Relaxed structures: Im-3m Mo(110) on P-4m2 Si3Ge(112) [diamond structure (110)]

6 cells of Mo(110) on 1 of Si3Ge(112), with [1-1-1] along [1-10]; the film is strained by +0.5% and +0.3% in the plane and −0.3% along its normal. The learned potential PET-MAD placed the film on the substrate, for up to three pairs of terminations. DFT then relaxed up to 6 Å on each side of the interface, with the rest of the substrate held and the rest of the film rigid, and the same atoms of each slab alone.

The strained slab of Im-3m Mo(110) alone (Mo36), relaxed in r2SCAN+rVV10:
36
Lattice="5.4703 0 0 0 7.7543 0 0 0 24" pbc="T T F"
Mo 0.232 1.626 6.546
Mo 2.964 1.625 6.545
Mo 1.143 4.211 6.545
Mo 3.875 4.21 6.546
Mo 2.054 6.795 6.545
Mo 4.789 6.795 6.546
Mo 1.141 0.334 8.651
Mo 3.876 0.333 8.651
Mo 2.053 2.918 8.651
Mo 4.788 2.918 8.651
Mo 0.229 5.503 8.651
Mo 2.964 5.503 8.651
Mo 0.229 1.627 10.881
Mo 2.964 1.627 10.881
Mo 1.141 4.212 10.881
Mo 3.876 4.212 10.881
Mo 2.053 6.796 10.88
Mo 4.788 6.796 10.881
Mo 1.14 0.335 13.102
Mo 3.875 0.335 13.102
Mo 2.051 2.92 13.102
Mo 4.787 2.92 13.102
Mo 0.228 5.504 13.102
Mo 2.963 5.504 13.102
Mo 0.232 1.626 15.321
Mo 2.967 1.626 15.321
Mo 1.144 4.211 15.321
Mo 3.879 4.211 15.321
Mo 2.055 6.795 15.321
Mo 4.791 6.795 15.321
Mo 1.143 0.335 17.432
Mo 3.878 0.335 17.432
Mo 2.054 2.92 17.432
Mo 4.79 2.92 17.432
Mo 0.231 5.505 17.432
Mo 2.966 5.505 17.432
